Relaxed surfaces of CsTa14W16Nb4S4 (P4/mmm)

Miller indices refer to the conventional cell with roughly a = 4.6 Å, c = 33.6 Å. A slab's termination, or an adsorbate's site, needn't be the most stable one. Unless it was free, the lattice is the bulk crystal's, which may come from another functional.

A (001) slab (2 Cs, 8 Nb, 8 S, 28 Ta and 32 W atoms), relaxed in r2SCAN:
78
Lattice="6.4857 0 0 0 6.4857 0 0 0 49.84" pbc="T T F"
Cs 0 0 8.345
S 1.617 1.617 10.963
S 4.869 1.617 10.963
S 1.617 4.869 10.963
S 4.869 4.869 10.963
Nb 3.243 0 12.016
Nb 0 3.243 12.016
Nb 3.243 3.243 11.997
Nb 0 0 12.073
Ta 1.626 1.626 13.75
Ta 4.86 1.626 13.75
Ta 1.626 4.86 13.75
Ta 4.86 4.86 13.75
W 0 0 15.367
Ta 3.243 0 15.362
Ta 0 3.243 15.362
W 3.243 3.243 15.363
W 1.621 1.621 16.915
W 4.865 1.621 16.915
W 1.621 4.865 16.915
W 4.865 4.865 16.915
Ta 3.243 0 18.545
Ta 0 3.243 18.545
Ta 0 0 18.565
Ta 3.243 3.243 18.562
W 1.621 1.621 20.161
W 4.864 1.621 20.161
W 1.621 4.864 20.161
W 4.864 4.864 20.161
Ta 0 0 21.739
W 3.243 0 21.728
W 0 3.243 21.728
Ta 3.243 3.243 21.738
W 1.621 1.621 23.312
W 4.864 1.621 23.312
W 1.621 4.864 23.312
W 4.864 4.864 23.312
Ta 0 0 24.92
Ta 3.243 0 24.92
Ta 0 3.243 24.92
Ta 3.243 3.243 24.92
W 1.621 1.621 26.528
W 4.864 1.621 26.528
W 1.621 4.864 26.528
W 4.864 4.864 26.528
Ta 0 0 28.102
W 3.243 0 28.112
W 0 3.243 28.112
Ta 3.243 3.243 28.101
W 1.621 1.621 29.679
W 4.864 1.621 29.679
W 1.621 4.864 29.679
W 4.864 4.864 29.679
Ta 0 0 31.278
Ta 3.243 0 31.295
Ta 0 3.243 31.295
Ta 3.243 3.243 31.275
W 1.622 1.622 32.925
W 4.864 1.622 32.925
W 1.622 4.864 32.925
W 4.864 4.864 32.925
W 0 0 34.477
Ta 3.243 0 34.478
Ta 0 3.243 34.478
W 3.243 3.243 34.473
Ta 1.617 1.617 36.09
Ta 4.869 1.617 36.09
Ta 1.617 4.869 36.09
Ta 4.869 4.869 36.09
Nb 0 0 37.843
Nb 3.243 0 37.824
Nb 0 3.243 37.824
Nb 3.243 3.243 37.767
S 1.626 1.626 38.877
S 4.859 1.626 38.877
S 1.626 4.859 38.877
S 4.859 4.859 38.877
Cs 3.243 3.243 41.495

A (100) slab (3 Cs, 12 Nb, 12 S, 42 Ta and 48 W atoms), relaxed in r2SCAN with the first 39 atoms held:
117
Lattice="4.5861 0 0 0 33.46 0 0 0 27.8452" pbc="T T F"
Ta 0 0 12.776
W 2.293 1.608 12.776
Ta 0 3.181 12.776
W 2.293 4.757 12.776
Ta 0 6.356 12.776
W 2.293 8.004 12.776
W 0 9.551 12.776
Ta 2.293 11.168 12.776
Nb 0 12.87 12.776
S 2.293 13.957 12.776
Cs 0 16.73 12.776
S 2.293 19.503 12.776
Nb 0 20.59 12.776
Ta 2.293 22.292 12.776
W 0 23.909 12.776
W 2.293 25.456 12.776
Ta 0 27.104 12.776
W 2.293 28.703 12.776
Ta 0 30.279 12.776
W 2.293 31.852 12.776
Ta 2.293 0 15.069
W 0 1.608 15.069
W 2.293 3.192 15.069
W 0 4.757 15.069
Ta 2.293 6.374 15.069
W 0 8.004 15.069
Ta 2.293 9.554 15.069
Ta 0 11.168 15.069
Nb 2.293 12.901 15.069
S 0 13.957 15.069
S 0 19.503 15.069
Nb 2.293 20.559 15.069
Ta 0 22.292 15.069
Ta 2.293 23.906 15.069
W 0 25.456 15.069
Ta 2.293 27.086 15.069
W 0 28.703 15.069
W 2.293 30.268 15.069
W 0 31.852 15.069
S 2.293 13.345 7.735
S 2.293 20.115 7.735
Cs 0 16.73 7.989
Ta 2.293 10.822 8.103
Ta 2.293 22.638 8.103
Ta 0 3.125 8.243
Ta 0 6.245 8.245
Nb 0 12.484 8.202
Nb 0 20.976 8.202
Ta 0 27.215 8.245
Ta 0 30.335 8.243
Ta 0 0 8.257
W 2.293 1.577 8.296
W 2.293 4.686 8.294
W 2.293 7.832 8.283
W 0 9.334 8.3
W 0 24.126 8.3
W 2.293 25.628 8.283
W 2.293 28.774 8.294
W 2.293 31.883 8.296
Nb 2.293 12.836 10.392
S 0 13.884 10.353
S 0 19.576 10.353
Nb 2.293 20.624 10.392
Ta 2.293 0 10.509
W 0 1.597 10.494
W 2.293 3.165 10.502
W 0 4.722 10.494
Ta 2.293 6.321 10.515
W 0 7.929 10.497
Ta 2.293 9.476 10.505
Ta 0 11.087 10.452
Ta 0 22.373 10.452
Ta 2.293 23.984 10.505
W 0 25.531 10.497
Ta 2.293 27.139 10.515
W 0 28.738 10.494
W 2.293 30.295 10.502
W 0 31.863 10.494
Ta 0 0 17.349
W 2.293 1.581 17.345
Ta 0 3.147 17.323
W 2.293 4.719 17.338
Ta 0 6.29 17.333
Ta 0 27.17 17.333
W 2.293 28.741 17.338
Ta 0 30.313 17.323
W 2.293 31.879 17.345
W 2.293 7.922 17.353
W 0 9.456 17.354
Ta 2.293 11.062 17.397
Nb 0 12.811 17.446
Nb 0 20.649 17.446
Ta 2.293 22.398 17.397
W 0 24.004 17.354
W 2.293 25.538 17.353
S 2.293 13.871 17.484
S 2.293 19.589 17.484
Cs 0 16.73 18.754
W 2.293 3.117 19.489
W 2.293 30.343 19.489
Ta 2.293 0 19.625
W 0 1.583 19.577
W 0 4.628 19.567
Ta 2.293 6.219 19.603
W 0 7.765 19.563
Ta 2.293 9.304 19.639
Nb 2.293 12.478 19.62
Nb 2.293 20.982 19.62
Ta 2.293 24.156 19.639
W 0 25.695 19.563
Ta 2.293 27.241 19.603
W 0 28.832 19.567
W 0 31.877 19.577
Ta 0 10.813 19.699
Ta 0 22.647 19.699
S 0 13.312 20.087
S 0 20.148 20.087

A (101) slab (3 Cs, 12 Nb, 12 S, 42 Ta and 48 W atoms), relaxed in r2SCAN with the first 57 atoms held:
117
Lattice="4.5861 0 0 0 33.7729 0 0 0 31.5296" pbc="T T F"
W 0 0.659 12.575
S 2.293 18.7 12.734
W 2.293 2.228 12.791
Nb 0 19.777 12.881
W 0 3.779 13.003
Ta 2.293 21.463 13.112
Ta 2.293 5.381 13.223
W 0 23.065 13.332
W 0 6.996 13.444
W 2.293 24.598 13.542
Ta 2.293 8.531 13.654
Ta 0 26.23 13.766
Ta 0 10.13 13.874
W 2.293 27.815 13.983
Nb 2.293 11.847 14.109
Ta 0 29.376 14.197
S 0 12.894 14.252
W 2.293 30.935 14.411
Ta 0 32.527 14.629
W 2.293 0.347 14.847
S 0 18.388 15.005
Ta 0 1.906 15.061
Nb 2.293 19.435 15.149
W 2.293 3.467 15.275
Ta 0 21.152 15.384
Ta 0 5.051 15.492
Ta 2.293 22.75 15.603
W 2.293 6.684 15.716
W 0 24.286 15.814
W 0 8.217 15.926
Ta 2.293 25.901 16.035
Ta 2.293 9.819 16.145
W 0 27.503 16.255
Nb 0 11.505 16.377
S 2.293 12.582 16.524
W 2.293 29.053 16.467
W 0 30.623 16.682
Cs 0 15.33 16.901
Ta 2.293 32.216 16.901
W 0 0.036 17.119
W 2.293 1.606 17.334
S 2.293 18.077 17.277
Nb 0 19.154 17.425
W 0 3.156 17.547
Ta 2.293 20.84 17.656
Ta 2.293 4.758 17.766
W 0 22.442 17.876
W 0 6.373 17.988
W 2.293 23.975 18.086
Ta 2.293 7.909 18.198
Ta 0 25.608 18.309
Ta 0 9.508 18.417
W 2.293 27.192 18.527
Nb 2.293 11.225 18.653
Ta 0 28.753 18.741
S 0 12.271 18.796
W 2.293 30.312 18.954
S 2.293 20.144 7.795
Nb 0 20.826 8.373
Ta 2.293 22.521 8.523
W 0 23.948 8.924
W 2.293 25.431 9.117
Ta 0 26.996 9.291
W 2.293 28.527 9.552
Ta 0 30.076 9.716
W 2.293 31.597 9.979
Ta 0 33.173 10.152
S 0 19.204 10.341
W 2.293 0.961 10.406
Nb 2.293 20.187 10.537
Ta 0 2.512 10.564
W 2.293 4.057 10.823
Ta 0 21.892 10.805
Ta 0 5.624 10.993
Ta 2.293 23.476 11.097
W 2.293 7.206 11.239
W 0 25.009 11.296
W 0 8.698 11.474
Ta 2.293 10.206 11.494
S 2.293 12.753 11.546
Ta 2.293 26.593 11.533
W 0 28.179 11.728
Cs 0 15.811 11.847
Nb 0 11.837 11.872
W 2.293 29.717 11.948
W 0 31.272 12.152
Ta 2.293 32.852 12.382
Ta 0 31.885 19.162
W 2.293 33.458 19.371
Ta 0 1.243 19.561
Nb 2.293 19.086 19.635
W 2.293 2.8 19.788
S 0 18.171 19.942
Ta 0 4.359 19.997
Ta 0 20.735 19.98
Ta 2.293 22.256 20.135
W 2.293 5.974 20.238
W 0 23.801 20.288
W 0 7.493 20.447
Ta 2.293 25.35 20.538
Ta 2.293 9.077 20.709
W 0 26.95 20.737
W 2.293 28.472 20.866
Nb 0 10.796 21.002
S 2.293 11.878 21.176
W 0 29.998 21.16
Ta 2.293 31.566 21.413
Cs 0 14.714 21.499
W 0 33.151 21.579
W 2.293 0.912 21.7
W 0 2.402 21.983
Ta 2.293 3.974 22.236
W 0 5.511 22.406
Ta 2.293 7.03 22.69
Ta 0 8.515 22.955
Nb 2.293 10.185 23.104
S 0 10.933 23.669

A (101) slab (5 Cs, 20 Nb, 20 S, 70 Ta and 80 W atoms), relaxed in r2SCAN with the first 57 atoms held:
195
Lattice="4.5861 0 0 0 33.7729 0 0 0 40.6168" pbc="T T F"
W 0 0.036 17.119
W 2.293 1.606 17.334
S 2.293 18.077 17.277
Nb 0 19.154 17.425
W 0 3.156 17.547
Ta 2.293 20.84 17.656
Ta 2.293 4.758 17.766
W 0 22.442 17.876
W 0 6.373 17.988
W 2.293 23.975 18.086
Ta 2.293 7.909 18.198
Ta 0 25.608 18.309
Ta 0 9.508 18.417
W 2.293 27.192 18.527
Nb 2.293 11.225 18.653
Ta 0 28.753 18.741
S 0 12.271 18.796
W 2.293 30.312 18.954
Ta 0 31.905 19.173
W 2.293 33.497 19.391
S 0 17.765 19.549
Ta 0 1.283 19.604
Nb 2.293 18.812 19.692
W 2.293 2.844 19.818
Ta 0 20.529 19.928
Ta 0 4.429 20.036
Ta 2.293 22.128 20.147
W 2.293 6.061 20.259
W 0 23.664 20.357
W 0 7.594 20.469
Ta 2.293 25.278 20.579
Ta 2.293 9.196 20.689
W 0 26.881 20.798
Nb 0 10.882 20.92
W 2.293 28.431 21.011
S 2.293 11.96 21.068
W 0 30.001 21.226
Cs 0 14.707 21.444
Ta 2.293 31.593 21.444
W 0 33.186 21.663
S 2.293 17.454 21.821
W 2.293 0.983 21.878
Nb 0 18.531 21.968
W 0 2.533 22.09
Ta 2.293 20.217 22.2
Ta 2.293 4.136 22.31
W 0 21.819 22.419
W 0 5.75 22.531
W 2.293 23.352 22.629
Ta 2.293 7.286 22.742
Ta 0 24.985 22.853
Ta 0 8.885 22.961
W 2.293 26.569 23.07
Nb 2.293 10.602 23.196
S 0 11.648 23.34
Ta 0 28.13 23.284
W 2.293 29.689 23.498
S 2.293 20.24 7.679
Nb 0 20.907 8.292
Ta 2.293 22.592 8.498
W 0 23.993 8.955
W 2.293 25.468 9.167
Ta 0 27.013 9.357
W 2.293 28.527 9.621
Ta 0 30.063 9.779
W 2.293 31.573 10.039
S 0 19.192 10.166
Ta 0 33.14 10.207
Nb 2.293 20.198 10.384
W 2.293 0.918 10.454
Ta 0 2.454 10.601
Ta 0 21.906 10.763
W 2.293 3.987 10.859
Ta 0 5.524 11.018
Ta 2.293 23.49 11.107
W 2.293 7.078 11.26
S 2.293 12.6 11.334
Ta 2.293 10.053 11.442
W 0 25.014 11.35
W 0 8.559 11.474
Cs 0 15.732 11.598
Ta 2.293 26.596 11.606
Nb 0 11.681 11.736
W 0 28.179 11.805
W 2.293 29.712 12.02
W 0 31.261 12.218
Ta 2.293 32.831 12.441
S 2.293 18.7 12.502
W 0 0.635 12.633
Nb 0 19.751 12.672
W 2.293 2.182 12.845
W 0 3.722 13.049
Ta 2.293 21.447 13.033
Ta 2.293 5.3 13.284
W 0 23.054 13.34
W 0 6.896 13.481
W 2.293 24.598 13.583
Ta 2.293 8.424 13.672
Ta 0 10.035 13.814
Ta 0 26.235 13.84
Nb 2.293 11.795 13.901
S 0 12.857 14.006
W 2.293 27.819 14.059
Ta 0 29.379 14.269
W 2.293 30.932 14.477
Ta 0 32.52 14.687
W 2.293 0.337 14.895
S 0 18.438 14.888
Nb 2.293 19.436 15.028
Ta 0 1.891 15.098
W 2.293 3.448 15.312
Ta 0 21.119 15.334
Ta 0 5.027 15.533
Ta 2.293 22.718 15.586
W 2.293 6.663 15.738
W 0 24.262 15.822
W 0 8.211 15.945
Ta 2.293 9.829 16.109
Ta 2.293 25.88 16.064
Nb 0 11.527 16.261
W 0 27.496 16.288
S 2.293 12.552 16.379
W 2.293 29.051 16.503
Cs 0 15.335 16.699
W 0 30.624 16.716
Ta 2.293 32.215 16.931
Ta 0 31.284 23.684
W 2.293 32.88 23.897
Ta 0 0.667 24.109
S 0 17.177 24.233
W 2.293 2.233 24.328
Nb 2.293 18.174 24.346
Ta 0 19.898 24.519
Ta 0 3.826 24.553
Ta 2.293 21.51 24.692
W 2.293 5.462 24.802
W 0 23.055 24.886
W 0 6.996 25.037
Ta 2.293 24.671 25.087
Ta 2.293 8.594 25.278
W 0 26.271 25.303
W 2.293 27.827 25.501
Nb 0 10.249 25.584
S 2.293 11.268 25.725
W 0 29.396 25.718
Ta 2.293 30.982 25.926
Cs 0 14.095 26.079
W 0 32.566 26.132
W 2.293 0.363 26.333
W 0 1.916 26.56
S 2.293 16.861 26.583
Nb 0 17.949 26.718
Ta 2.293 3.516 26.788
Ta 2.293 19.701 26.824
W 0 5.131 27.047
W 0 21.3 26.98
W 2.293 22.821 27.158
Ta 2.293 6.666 27.3
Ta 0 24.443 27.345
Ta 0 8.272 27.595
W 2.293 26.001 27.551
Ta 0 27.561 27.745
Nb 2.293 9.991 27.971
W 2.293 29.107 27.97
S 0 11.005 28.115
Ta 0 30.669 28.183
W 2.293 32.232 28.382
Ta 0 0.01 28.569
W 2.293 1.561 28.798
Nb 2.293 17.997 28.861
Ta 0 3.114 29.021
Ta 0 19.643 29.146
S 0 17.085 29.244
W 2.293 4.722 29.291
Ta 2.293 21.154 29.255
W 0 22.688 29.373
W 0 6.232 29.541
Ta 2.293 24.217 29.607
W 0 25.79 29.773
Ta 2.293 7.809 29.852
W 2.293 27.296 29.893
W 0 28.802 30.182
Nb 0 9.546 30.253
Ta 2.293 30.36 30.438
S 2.293 10.672 30.455
W 0 31.933 30.599
Cs 0 13.49 30.724
W 2.293 33.454 30.714
W 0 1.159 31
Ta 2.293 2.708 31.264
W 0 4.231 31.457
Ta 2.293 5.735 31.768
Ta 0 7.197 32.084
Nb 2.293 8.873 32.279
S 0 9.585 32.895

A (201) slab (5 Cs, 20 Nb, 20 S, 70 Ta and 80 W atoms), relaxed in r2SCAN with the first 72 atoms held:
195
Lattice="4.5861 0 0 0 67.077 0 0 0 27.6288" pbc="T T F"
W 2.293 1.29 11.731
W 0 34.829 11.731
Ta 0 2.86 11.839
W 2.293 36.41 11.84
W 2.293 4.432 11.947
W 0 37.971 11.947
Ta 0 6.027 12.056
Ta 2.293 39.584 12.057
W 2.293 7.672 12.169
W 0 41.21 12.169
W 0 9.215 12.275
Ta 2.293 42.757 12.275
Ta 2.293 10.828 12.385
Ta 0 44.367 12.385
Nb 0 12.526 12.501
Nb 2.293 46.096 12.504
S 2.293 13.611 12.576
S 0 47.149 12.576
Cs 0 16.377 12.765
S 2.293 19.144 12.955
Nb 0 20.228 13.029
S 0 52.682 12.955
Nb 2.293 53.736 13.027
Ta 2.293 21.926 13.146
Ta 0 55.465 13.146
W 0 23.539 13.256
Ta 2.293 57.075 13.256
W 2.293 25.083 13.362
W 0 58.622 13.362
Ta 0 26.727 13.475
Ta 2.293 60.247 13.473
W 2.293 28.323 13.584
W 0 61.861 13.584
Ta 0 29.894 13.692
W 2.293 63.422 13.691
W 2.293 31.464 13.799
W 0 65.003 13.799
Ta 0 33.068 13.909
Ta 2.293 66.607 13.909
W 0 1.133 14.019
W 2.293 34.672 14.019
W 2.293 2.714 14.127
Ta 0 36.242 14.127
W 0 4.275 14.234
W 2.293 37.814 14.234
Ta 2.293 5.889 14.345
Ta 0 39.409 14.344
W 0 7.515 14.456
W 2.293 41.053 14.456
Ta 2.293 9.061 14.562
W 0 42.597 14.562
Ta 0 10.671 14.673
Ta 2.293 44.21 14.673
Nb 2.293 12.4 14.791
Nb 0 45.908 14.789
S 0 13.454 14.863
S 2.293 46.993 14.863
Cs 0 49.759 15.053
S 0 18.987 15.243
S 2.293 52.525 15.243
Nb 2.293 20.041 15.315
Nb 0 53.61 15.317
Ta 0 21.77 15.433
Ta 2.293 55.308 15.433
Ta 2.293 23.38 15.544
W 0 56.921 15.544
W 0 24.926 15.65
W 2.293 58.465 15.65
Ta 2.293 26.552 15.761
Ta 0 60.109 15.762
W 0 28.166 15.872
W 2.293 61.704 15.872
Cs 0 17.233 7.976
S 2.293 20.118 7.961
S 0 53.699 8.003
Nb 0 20.993 8.485
Ta 2.293 22.623 8.513
Nb 2.293 54.492 8.51
Ta 0 56.161 8.555
Ta 2.293 57.66 8.715
W 0 24.088 8.808
W 2.293 25.588 8.897
W 0 59.194 8.895
Ta 0 27.172 8.959
Ta 2.293 60.737 8.96
W 2.293 28.712 9.114
W 0 62.309 9.103
Ta 0 30.272 9.173
W 2.293 31.813 9.333
W 2.293 63.817 9.288
W 0 65.352 9.302
Ta 0 33.402 9.401
Ta 2.293 66.95 9.363
W 0 1.462 9.508
W 2.293 34.989 9.547
Ta 0 36.547 9.598
W 2.293 3.001 9.698
W 0 4.532 9.72
W 2.293 38.108 9.745
Ta 2.293 6.126 9.805
Ta 0 39.67 9.805
S 0 13.319 9.924
S 2.293 46.829 9.898
W 0 7.684 9.951
Ta 2.293 9.238 10.005
W 2.293 41.265 9.952
Ta 2.293 44.276 10.011
Cs 0 49.957 10.046
Ta 0 10.763 10.059
W 0 42.771 10.087
Nb 2.293 12.428 10.292
Nb 0 45.927 10.269
S 0 19.424 10.55
Nb 2.293 20.444 10.648
S 2.293 52.947 10.557
Nb 0 54.002 10.662
Ta 0 22.179 10.842
Ta 2.293 55.738 10.83
Ta 2.293 23.78 10.999
W 0 57.339 10.989
W 0 25.32 11.107
W 2.293 58.866 11.096
Ta 2.293 26.927 11.226
Ta 0 60.495 11.225
W 0 28.526 11.314
W 2.293 62.068 11.328
W 2.293 30.082 11.425
Ta 0 63.637 11.444
W 0 31.647 11.524
W 2.293 65.202 11.531
Ta 2.293 33.24 11.645
Ta 0 66.785 11.629
Ta 0 63.28 15.949
W 2.293 29.726 15.964
W 0 31.294 16.074
W 2.293 64.846 16.069
Ta 2.293 32.89 16.169
Ta 0 66.43 16.185
W 2.293 0.936 16.284
W 0 34.481 16.291
Ta 0 2.5 16.373
W 2.293 36.045 16.39
W 2.293 4.069 16.49
W 0 37.596 16.504
Ta 0 5.643 16.594
Ta 2.293 39.194 16.59
W 2.293 7.271 16.722
W 0 40.794 16.713
W 0 8.798 16.83
Ta 2.293 42.337 16.816
Ta 2.293 10.399 16.989
Ta 0 43.936 17.002
Nb 0 12.136 17.158
Nb 2.293 45.652 17.154
S 2.293 13.192 17.262
S 0 46.629 17.281
Nb 0 20.208 17.547
Nb 2.293 53.727 17.532
W 0 23.365 17.731
Cs 0 16.18 17.789
Ta 2.293 21.858 17.808
Ta 0 55.403 17.762
Ta 2.293 56.913 17.815
S 2.293 19.307 17.924
W 2.293 24.871 17.865
S 0 52.881 17.889
W 0 58.467 17.869
Ta 0 26.465 18.016
Ta 2.293 60.02 18.015
W 2.293 28.026 18.07
W 0 61.615 18.088
W 2.293 63.141 18.107
Ta 0 29.584 18.217
W 2.293 31.139 18.264
W 0 64.674 18.294
Ta 0 32.718 18.411
Ta 2.293 66.264 18.447
W 0 0.782 18.513
W 2.293 2.318 18.529
W 2.293 34.309 18.483
Ta 0 35.843 18.644
W 0 3.826 18.715
W 2.293 37.398 18.705
Ta 2.293 5.399 18.858
W 0 6.944 18.923
Ta 0 38.935 18.861
W 2.293 40.509 18.92
W 0 42.003 19.016
Ta 2.293 8.477 19.102
Ta 0 9.977 19.264
Nb 2.293 11.646 19.309
Ta 2.293 43.453 19.315
Nb 0 45.147 19.365
S 0 12.439 19.818
S 2.293 45.872 19.885

A (201) slab (5 Cs, 20 Nb, 20 S, 70 Ta and 80 W atoms), relaxed in r2SCAN with the first 79 atoms held:
195
Lattice="4.5861 0 0 0 67.077 0 0 0 29.7269" pbc="T T F"
Cs 0 16.377 12.576
S 2.293 19.144 12.765
Nb 0 20.228 12.84
S 0 52.682 12.765
Nb 2.293 53.736 12.838
Ta 2.293 21.926 12.956
Ta 0 55.465 12.956
W 0 23.539 13.067
Ta 2.293 57.075 13.066
W 2.293 25.083 13.172
W 0 58.622 13.172
Ta 0 26.727 13.285
Ta 2.293 60.247 13.284
W 2.293 28.323 13.394
W 0 61.861 13.394
Ta 0 29.894 13.502
W 2.293 63.422 13.501
W 2.293 31.464 13.61
W 0 65.003 13.61
Ta 0 33.068 13.72
Ta 2.293 66.607 13.72
W 0 1.133 13.83
W 2.293 34.672 13.83
W 2.293 2.714 13.938
Ta 0 36.242 13.937
W 0 4.275 14.045
W 2.293 37.814 14.045
Ta 2.293 5.889 14.155
Ta 0 39.409 14.154
W 0 7.515 14.267
W 2.293 41.053 14.267
Ta 2.293 9.061 14.373
W 0 42.597 14.373
Ta 0 10.671 14.483
Ta 2.293 44.21 14.483
Nb 2.293 12.4 14.602
Nb 0 45.908 14.6
S 0 13.454 14.674
S 2.293 46.993 14.674
Cs 0 49.759 14.863
S 0 18.987 15.053
Nb 2.293 20.041 15.125
S 2.293 52.525 15.053
Nb 0 53.61 15.127
Ta 0 21.77 15.244
Ta 2.293 55.308 15.244
Ta 2.293 23.38 15.354
W 0 56.921 15.354
W 0 24.926 15.46
W 2.293 58.465 15.46
Ta 2.293 26.552 15.571
Ta 0 60.109 15.573
W 0 28.166 15.682
W 2.293 61.704 15.682
W 2.293 29.727 15.789
Ta 0 63.276 15.79
W 0 31.308 15.897
W 2.293 64.846 15.897
Ta 2.293 32.911 16.007
Ta 0 66.45 16.007
W 2.293 0.977 16.117
W 0 34.515 16.117
Ta 0 2.547 16.225
W 2.293 36.096 16.226
W 2.293 4.119 16.333
W 0 37.657 16.333
Ta 0 5.714 16.442
Ta 2.293 39.271 16.443
W 2.293 7.358 16.555
W 0 40.897 16.555
W 0 8.902 16.66
Ta 2.293 42.443 16.661
Ta 2.293 10.515 16.771
Ta 0 44.053 16.771
Nb 0 12.213 16.887
Nb 2.293 45.782 16.889
S 2.293 13.297 16.962
S 0 46.836 16.962
Cs 0 16.064 17.151
S 2.293 20.254 7.737
Nb 0 20.967 8.268
Ta 2.293 22.672 8.302
W 0 24.12 8.607
W 2.293 25.611 8.7
Ta 0 27.183 8.769
W 2.293 28.729 8.925
Ta 0 30.282 8.983
W 2.293 31.814 9.141
Ta 0 33.392 9.21
W 2.293 34.958 9.358
Ta 0 36.505 9.41
W 2.293 38.056 9.568
Ta 0 39.613 9.626
S 2.293 46.727 9.603
W 2.293 41.191 9.773
Ta 2.293 44.185 9.798
W 0 42.688 9.893
Nb 0 45.836 10.011
Cs 0 50.066 10.1
S 2.293 53.34 10.173
S 0 19.494 10.349
Nb 2.293 20.482 10.476
Ta 0 22.199 10.622
Ta 2.293 55.862 10.621
Nb 0 54.187 10.651
Ta 2.293 23.797 10.809
W 0 25.341 10.903
W 0 57.348 10.905
Ta 2.293 26.935 11.034
W 2.293 58.854 10.98
W 0 28.529 11.121
Ta 0 60.47 11.058
W 2.293 30.077 11.236
W 2.293 62.04 11.217
W 0 31.641 11.335
Ta 0 63.61 11.267
W 2.293 65.165 11.429
Ta 2.293 33.229 11.459
Ta 0 66.758 11.494
W 2.293 1.269 11.646
W 0 34.823 11.553
Ta 0 2.831 11.699
W 2.293 36.386 11.667
W 0 37.938 11.766
W 2.293 4.391 11.863
Ta 0 5.97 11.921
Ta 2.293 39.531 11.897
S 2.293 13.139 12.018
W 0 41.136 11.989
W 2.293 7.58 12.064
Ta 2.293 10.589 12.116
Ta 2.293 42.678 12.103
W 0 9.083 12.194
Ta 0 44.29 12.16
Nb 2.293 46.037 12.219
S 0 47.086 12.253
Nb 0 12.247 12.372
Nb 2.293 53.689 17.332
S 2.293 18.954 17.472
Nb 0 20.004 17.512
Ta 2.293 21.733 17.586
W 0 23.334 17.642
Ta 0 55.356 17.56
Ta 2.293 56.885 17.615
W 0 58.437 17.65
W 2.293 24.862 17.747
S 0 52.792 17.694
Ta 0 26.49 17.835
Ta 2.293 60.011 17.81
W 2.293 28.055 17.949
W 0 61.624 17.898
W 2.293 63.156 17.923
Ta 0 29.622 18.041
W 0 64.701 18.119
W 2.293 31.182 18.17
W 0 0.817 18.337
Ta 0 32.758 18.282
Ta 2.293 66.294 18.256
W 2.293 2.37 18.355
W 2.293 34.335 18.386
W 0 3.889 18.539
Ta 0 35.898 18.472
W 2.293 37.465 18.593
Ta 2.293 5.496 18.672
W 0 7.071 18.728
Ta 0 39.031 18.695
W 2.293 40.657 18.827
Ta 2.293 8.612 18.904
W 0 42.186 18.932
Ta 0 10.119 19.056
Nb 2.293 11.81 19.062
Ta 2.293 43.783 19.086
Nb 0 45.517 19.258
S 2.293 46.607 19.357
S 0 12.603 19.527
Cs 0 49.458 19.499
Nb 2.293 20.172 19.719
Ta 0 21.836 19.9
Ta 2.293 23.338 19.941
W 0 24.878 19.965
S 0 19.335 20.116
Ta 2.293 26.41 20.109
W 0 27.997 20.181
W 2.293 29.508 20.206
W 0 31.029 20.398
Ta 2.293 32.604 20.555
W 0 34.185 20.614
W 2.293 35.721 20.631
W 0 37.222 20.812
Ta 2.293 38.806 20.956
W 0 40.348 21.022
Ta 2.293 41.88 21.202
Ta 0 43.378 21.367
Nb 2.293 45.054 21.399
S 0 45.839 21.911

A (101) slab (3 Cs, 12 Nb, 12 S, 42 Ta and 48 W atoms), relaxed in r2SCAN with the first 41 atoms held:
117
Lattice="4.5861 0 0 0 33.7729 0 0 0 29.7926" pbc="T T F"
W 2.293 31.557 12.515
Ta 0 33.15 12.734
W 2.293 0.97 12.952
S 0 19.011 13.11
Ta 0 2.529 13.166
Nb 2.293 20.057 13.254
W 2.293 4.09 13.38
Ta 0 21.774 13.489
Ta 0 5.674 13.597
Ta 2.293 23.373 13.708
W 2.293 7.307 13.82
W 0 24.909 13.919
W 0 8.84 14.031
Ta 2.293 26.523 14.14
Ta 2.293 10.442 14.25
W 0 28.126 14.359
Nb 0 12.128 14.481
S 2.293 13.205 14.629
W 2.293 29.676 14.572
W 0 31.246 14.787
Cs 0 15.952 15.005
Ta 2.293 32.839 15.005
W 0 0.659 15.224
W 2.293 2.228 15.439
S 2.293 18.7 15.382
Nb 0 19.777 15.53
W 0 3.779 15.651
Ta 2.293 21.463 15.761
Ta 2.293 5.381 15.871
W 0 23.065 15.98
W 0 6.996 16.092
W 2.293 24.598 16.19
Ta 2.293 8.531 16.303
Ta 0 26.23 16.414
Ta 0 10.13 16.522
W 2.293 27.815 16.631
Nb 2.293 11.847 16.757
Ta 0 29.376 16.845
S 0 12.894 16.901
W 2.293 30.935 17.059
Ta 0 32.527 17.277
S 0 20.301 8.24
Ta 0 0.094 8.435
W 2.293 1.626 8.571
Ta 0 3.123 8.702
Nb 2.293 21.054 8.809
W 2.293 4.698 8.94
Ta 0 22.72 8.955
Ta 0 6.211 9.104
Ta 2.293 24.206 9.216
W 2.293 7.758 9.345
S 2.293 13.292 9.541
W 0 25.73 9.494
W 0 9.25 9.566
Ta 2.293 10.745 9.572
Ta 2.293 27.251 9.664
Nb 0 12.366 9.895
Cs 0 16.446 9.92
W 0 28.809 9.908
W 2.293 30.291 10.168
W 0 31.803 10.27
Ta 2.293 33.384 10.406
W 0 1.25 10.715
S 2.293 19.385 10.74
W 2.293 2.813 10.914
Nb 0 20.453 10.91
W 0 4.371 11.12
Ta 2.293 22.18 11.201
Ta 2.293 5.952 11.36
W 0 23.764 11.459
W 0 7.552 11.555
W 2.293 25.28 11.668
Ta 2.293 9.081 11.771
Ta 0 10.684 11.941
Ta 0 26.894 11.908
Nb 2.293 12.42 12.111
W 2.293 28.454 12.114
S 0 13.458 12.214
Ta 0 30.012 12.336
W 2.293 0.338 17.472
Ta 0 1.892 17.663
S 0 18.438 17.788
W 2.293 3.452 17.893
Nb 2.293 19.482 17.895
Ta 0 5.008 18.101
Ta 0 21.214 18.071
Ta 2.293 22.821 18.239
W 2.293 6.618 18.343
W 0 24.352 18.454
W 0 8.138 18.552
Ta 2.293 25.951 18.655
Ta 2.293 9.723 18.812
W 0 27.544 18.888
Nb 0 11.447 19.099
W 2.293 29.09 19.059
S 2.293 12.511 19.27
W 0 30.706 19.434
Ta 2.293 32.304 19.509
W 0 0.076 19.714
W 2.293 1.603 19.812
W 0 3.083 20.085
Cs 0 15.446 20.076
Nb 0 19.526 20.114
Ta 2.293 4.639 20.347
Ta 2.293 21.155 20.44
W 0 22.649 20.444
W 0 6.176 20.509
S 2.293 18.613 20.467
W 2.293 24.132 20.66
Ta 2.293 7.695 20.794
Ta 0 25.664 20.906
Ta 0 9.177 21.06
W 2.293 27.236 21.061
Nb 2.293 10.845 21.205
Ta 0 28.713 21.286
W 2.293 30.215 21.265
S 0 11.599 21.771
